Relaxed crystal structures

Sr3Sb2Te2S4 (R-3m), relaxed in r2SCAN+rVV10:
{"group": "R-3m", "cell": {"a": 4.218, "c": 61.346}, "sites": [["Sr", "3a", 0, 0, 0], ["Sr", "6c", 0, 0, 0.2763], ["Sb", "6c", 0, 0, 0.4463], ["Te", "6c", 0, 0, 0.1925], ["S", "6c", 0, 0, 0.0849], ["S", "6c", 0, 0, 0.3618]]}

CsAlTeS (Immm), relaxed in r2SCAN+rVV10:
{"group": "Immm", "cell": {"a": 6.038, "b": 7.85, "c": 11.813}, "sites": [["Cs", "4i", 0, 0, 0.3133], ["Al", "4e", 0.2642, 0, 0], ["Te", "4g", 0, 0.2628, 0], ["S", "4j", 0.5, 0, 0.1478]]}

Cs2Zn3TeS3 (Cc), relaxed in r2SCAN+rVV10:
{"group": "Cc", "cell": {"a": 18.53, "b": 5.956, "c": 11.591, "beta": 129.34}, "sites": [["Cs", "4a", 0.995, 0.974, 0.115], ["Cs", "4a", 0.997, 0.513, 0.877], ["Zn", "4a", 0.262, 0.7279, 0.7643], ["Zn", "4a", 0.2607, 0.7687, 0.4791], ["Zn", "4a", 0.2615, 0.2801, 0.5261], ["Te", "4a", 0.1565, 0.9941, 0.5299], ["S", "4a", 0.1722, 0.4924, 0.2993], ["S", "4a", 0.3518, 0.5473, 0.7122], ["S", "4a", 0.3524, 0.0487, 0.4873]]}

Cs2Be3TeS3 (Cc), relaxed in r2SCAN+rVV10:
{"group": "Cc", "cell": {"a": 18.009, "b": 5.504, "c": 10.841, "beta": 127.33}, "sites": [["Cs", "4a", 0.995, 0.9797, 0.117], ["Cs", "4a", 0.9949, 0.511, 0.8735], ["Be", "4a", 0.261, 0.7271, 0.7671], ["Be", "4a", 0.2612, 0.7614, 0.487], ["Be", "4a", 0.2611, 0.2867, 0.5165], ["Te", "4a", 0.1644, 0.9973, 0.5388], ["S", "4a", 0.1838, 0.4962, 0.3112], ["S", "4a", 0.3382, 0.5461, 0.6991], ["S", "4a", 0.3393, 0.0473, 0.4754]]}

Rb2Zn3TeS3 (Cc), relaxed in r2SCAN+rVV10:
{"group": "Cc", "cell": {"a": 18.08, "b": 5.879, "c": 11.365, "beta": 129.74}, "sites": [["Rb", "4a", 0.995, 0.9707, 0.115], ["Rb", "4a", 0.9985, 0.5115, 0.8777], ["Zn", "4a", 0.2636, 0.7291, 0.765], ["Zn", "4a", 0.2624, 0.7711, 0.4794], ["Zn", "4a", 0.2632, 0.2801, 0.5282], ["Te", "4a", 0.1517, 0.9967, 0.5252], ["S", "4a", 0.1695, 0.4945, 0.2951], ["S", "4a", 0.3585, 0.5475, 0.7192], ["S", "4a", 0.3601, 0.0484, 0.4942]]}

Cs4Zn2TeS3 (Cm), relaxed in r2SCAN+rVV10:
{"group": "Cm", "cell": {"a": 16.646, "b": 6.495, "c": 7.473, "beta": 122.88}, "sites": [["Cs", "2a", 0.368, 0, 0.208], ["Cs", "2a", 0.6424, 0, 0.8035], ["Cs", "2a", 0.8315, 0, 0.4896], ["Cs", "2a", 0.1522, 0, 0.489], ["Zn", "4b", -0.0102, 0.2606, -0.0047], ["Te", "2a", 0.099, 0, 0.9309], ["S", "2a", 0.9036, 0, 0.0503], ["S", "2a", 0.5846, 0, 0.273], ["S", "2a", 0.4, 0, 0.7194]]}

Cs2Zn3TeS3 (Cm), relaxed in r2SCAN+rVV10:
{"group": "Cm", "cell": {"a": 12.823, "b": 14.288, "c": 5.959, "beta": 115.58}, "sites": [["Cs", "2a", 0.112, 0, 0.878], ["Cs", "2a", 0.8803, 0, 0.119], ["Cs", "2a", 0.6386, 0, 0.3845], ["Cs", "2a", 0.3834, 0, 0.6479], ["Zn", "4b", 0.5079, 0.2555, 0.533], ["Zn", "4b", 0.2231, 0.2521, 0.2321], ["Zn", "4b", 0.2695, 0.2567, 0.7598], ["Te", "4b", 0.3797, 0.1509, 0.145], ["S", "4b", 0.6345, 0.1602, 0.8674], ["S", "4b", 0.1378, 0.1577, 0.4274], ["S", "4b", 0.8646, 0.1539, 0.5788]]}

Sr4TeS3 (R-3m), relaxed in r2SCAN+rVV10:
{"group": "R-3m", "cell": {"a": 4.36, "c": 42.957}, "sites": [["Te", "3a", 0, 0, 0], ["Sr", "6c", 0, 0, 0.1271], ["Sr", "6c", 0, 0, 0.3812], ["S", "6c", 0, 0, 0.2459], ["S", "3b", 0, 0, 0.5]]}
